Relaxed crystal structures

AgAlO2 (P63/mmc), relaxed in r2SCANh:
{"group": "P6_3/mmc", "cell": {"a": 2.875, "c": 12.225}, "sites": [["Ag", "2c", "1/3", "2/3", 0.25], ["Al", "2a", 0, 0, 0], ["O", "4f", "1/3", "2/3", 0.0779]]}

Ag8Al7MoO16 (P-3m1), relaxed in r2SCANh:
{"group": "P-3m1", "cell": {"a": 5.841, "c": 12.258}, "sites": [["Ag", "2d", "1/3", "2/3", 0.2489], ["Ag", "6i", 0.1678, 0.8322, 0.7517], ["Al", "1a", 0, 0, 0], ["Al", "3e", 0.5, 0, 0], ["Al", "3f", 0.5, 0, 0.5], ["Mo", "1b", 0, 0, 0.5], ["O", "2d", "1/3", "2/3", 0.0769], ["O", "2d", "1/3", "2/3", 0.4202], ["O", "6i", 0.1665, 0.8335, 0.9232], ["O", "6i", 0.1791, 0.8209, 0.5803]]}

HoAg8Al7O16 (P-3m1), relaxed in r2SCANh:
{"group": "P-3m1", "cell": {"a": 5.909, "c": 12.24}, "sites": [["Ag", "2d", "1/3", "2/3", 0.2519], ["Ag", "6i", 0.1686, 0.8314, 0.7478], ["Ho", "1a", 0, 0, 0], ["Al", "1b", 0, 0, 0.5], ["Al", "3e", 0.5, 0, 0], ["Al", "3f", 0.5, 0, 0.5], ["O", "2d", "1/3", "2/3", 0.0812], ["O", "2d", "1/3", "2/3", 0.4237], ["O", "6i", 0.1665, 0.8335, 0.5762], ["O", "6i", 0.1851, 0.8149, 0.9181]]}

Ag8ZnAl7O16 (P-3m1), relaxed in r2SCANh:
{"group": "P-3m1", "cell": {"a": 5.793, "c": 12.19}, "sites": [["Ag", "2d", "1/3", "2/3", 0.2504], ["Ag", "6i", 0.1683, 0.8317, 0.7501], ["Zn", "1a", 0, 0, 0], ["Al", "1b", 0, 0, 0.5], ["Al", "3e", 0.5, 0, 0], ["Al", "3f", 0.5, 0, 0.5], ["O", "2d", "1/3", "2/3", 0.08], ["O", "2d", "1/3", "2/3", 0.4227], ["O", "6i", 0.1664, 0.8336, 0.5778], ["O", "6i", 0.1757, 0.8243, 0.9194]]}

Ag8Al7MoO16 (P-3m1), relaxed in r2SCAN:
{"group": "P-3m1", "cell": {"a": 5.845, "c": 12.311}, "sites": [["Ag", "2d", "1/3", "2/3", 0.2489], ["Ag", "6i", 0.1678, 0.8322, 0.7519], ["Al", "1a", 0, 0, 0], ["Al", "3e", 0.5, 0, 0], ["Al", "3f", 0.5, 0, 0.5], ["Mo", "1b", 0, 0, 0.5], ["O", "2d", "1/3", "2/3", 0.0768], ["O", "2d", "1/3", "2/3", 0.4208], ["O", "6i", 0.1665, 0.8335, 0.9234], ["O", "6i", 0.1787, 0.8213, 0.5804]]}

Ag8Al7TaO16 (P-3m1), relaxed in r2SCAN:
{"group": "P-3m1", "cell": {"a": 5.792, "c": 12.862}, "sites": [["Ag", "2d", "1/3", "2/3", 0.2468], ["Ag", "6i", 0.1673, 0.8327, 0.7588], ["Al", "1a", 0, 0, 0], ["Al", "3e", 0.5, 0, 0], ["Al", "3f", 0.5, 0, 0.5], ["Ta", "1b", 0, 0, 0.5], ["O", "2d", "1/3", "2/3", 0.0759], ["O", "2d", "1/3", "2/3", 0.4289], ["O", "6i", 0.167, 0.833, 0.9266], ["O", "6i", 0.1704, 0.8296, 0.5781]]}

Ag8Al7IrO16 (P-3m1), relaxed in r2SCAN:
{"group": "P-3m1", "cell": {"a": 5.817, "c": 12.311}, "sites": [["Ag", "2d", "1/3", "2/3", 0.2492], ["Ag", "6i", 0.1673, 0.8327, 0.7516], ["Al", "1a", 0, 0, 0], ["Al", "3e", 0.5, 0, 0], ["Al", "3f", 0.5, 0, 0.5], ["Ir", "1b", 0, 0, 0.5], ["O", "2d", "1/3", "2/3", 0.0771], ["O", "2d", "1/3", "2/3", 0.4211], ["O", "6i", 0.1665, 0.8335, 0.9231], ["O", "6i", 0.1767, 0.8233, 0.58]]}

Ag8Al7NbO16 (P-3m1), relaxed in r2SCAN:
{"group": "P-3m1", "cell": {"a": 5.823, "c": 12.576}, "sites": [["Ag", "2d", "1/3", "2/3", 0.2481], ["Ag", "6i", 0.1678, 0.8322, 0.755], ["Al", "1a", 0, 0, 0], ["Al", "3e", 0.5, 0, 0], ["Al", "3f", 0.5, 0, 0.5], ["Nb", "1b", 0, 0, 0.5], ["O", "2d", "1/3", "2/3", 0.0765], ["O", "2d", "1/3", "2/3", 0.4244], ["O", "6i", 0.1668, 0.8332, 0.925], ["O", "6i", 0.1749, 0.8251, 0.5792]]}

Ag8Al7RhO16 (P-3m1), relaxed in r2SCANh:
{"group": "P-3m1", "cell": {"a": 5.796, "c": 12.256}, "sites": [["Ag", "2d", "1/3", "2/3", 0.2493], ["Ag", "6i", 0.167, 0.833, 0.7512], ["Al", "1a", 0, 0, 0], ["Al", "3e", 0.5, 0, 0], ["Al", "3f", 0.5, 0, 0.5], ["Rh", "1b", 0, 0, 0.5], ["O", "2d", "1/3", "2/3", 0.0773], ["O", "2d", "1/3", "2/3", 0.4208], ["O", "6i", 0.1666, 0.8334, 0.9227], ["O", "6i", 0.1755, 0.8245, 0.5798]]}

Ag8Al7CrO16 (P-3m1), relaxed in r2SCANh:
{"group": "P-3m1", "cell": {"a": 5.784, "c": 12.249}, "sites": [["Ag", "2d", "1/3", "2/3", 0.2496], ["Ag", "6i", 0.1669, 0.8331, 0.7505], ["Al", "1a", 0, 0, 0], ["Al", "3e", 0.5, 0, 0], ["Al", "3f", 0.5, 0, 0.5], ["Cr", "1b", 0, 0, 0.5], ["O", "2d", "1/3", "2/3", 0.0774], ["O", "2d", "1/3", "2/3", 0.4214], ["O", "6i", 0.1666, 0.8334, 0.9226], ["O", "6i", 0.1718, 0.8282, 0.5788]]}

Ag8Al7WO16 (P-3m1), relaxed in r2SCANh:
{"group": "P-3m1", "cell": {"a": 5.839, "c": 12.287}, "sites": [["Ag", "2d", "1/3", "2/3", 0.2487], ["Ag", "6i", 0.168, 0.832, 0.7519], ["Al", "1a", 0, 0, 0], ["Al", "3e", 0.5, 0, 0], ["Al", "3f", 0.5, 0, 0.5], ["W", "1b", 0, 0, 0.5], ["O", "2d", "1/3", "2/3", 0.0767], ["O", "2d", "1/3", "2/3", 0.4207], ["O", "6i", 0.1665, 0.8335, 0.9234], ["O", "6i", 0.1788, 0.8212, 0.58]]}

Ag8Al7WO16 (P-3m1), relaxed in r2SCAN:
{"group": "P-3m1", "cell": {"a": 5.83, "c": 12.436}, "sites": [["Ag", "2d", "1/3", "2/3", 0.2488], ["Ag", "6i", 0.1678, 0.8322, 0.7533], ["Al", "1a", 0, 0, 0], ["Al", "3e", 0.5, 0, 0], ["Al", "3f", 0.5, 0, 0.5], ["W", "1b", 0, 0, 0.5], ["O", "2d", "1/3", "2/3", 0.0766], ["O", "2d", "1/3", "2/3", 0.4228], ["O", "6i", 0.1666, 0.8334, 0.924], ["O", "6i", 0.1763, 0.8237, 0.5798]]}

YAg8Al7O16 (P-3m1), relaxed in r2SCANh:
{"group": "P-3m1", "cell": {"a": 5.915, "c": 12.24}, "sites": [["Ag", "2d", "1/3", "2/3", 0.252], ["Ag", "6i", 0.1687, 0.8313, 0.7477], ["Y", "1a", 0, 0, 0], ["Al", "1b", 0, 0, 0.5], ["Al", "3e", 0.5, 0, 0], ["Al", "3f", 0.5, 0, 0.5], ["O", "2d", "1/3", "2/3", 0.0813], ["O", "2d", "1/3", "2/3", 0.4238], ["O", "6i", 0.1665, 0.8335, 0.5761], ["O", "6i", 0.1855, 0.8145, 0.9181]]}

Ag8MgAl7O16 (P-3m1), relaxed in r2SCANh:
{"group": "P-3m1", "cell": {"a": 5.798, "c": 12.123}, "sites": [["Ag", "2d", "1/3", "2/3", 0.2502], ["Ag", "6i", 0.1677, 0.8323, 0.7514], ["Mg", "1a", 0, 0, 0], ["Al", "1b", 0, 0, 0.5], ["Al", "3e", 0.5, 0, 0], ["Al", "3f", 0.5, 0, 0.5], ["O", "2d", "1/3", "2/3", 0.0809], ["O", "2d", "1/3", "2/3", 0.4226], ["O", "6i", 0.1664, 0.8336, 0.5783], ["O", "6i", 0.1756, 0.8244, 0.9198]]}
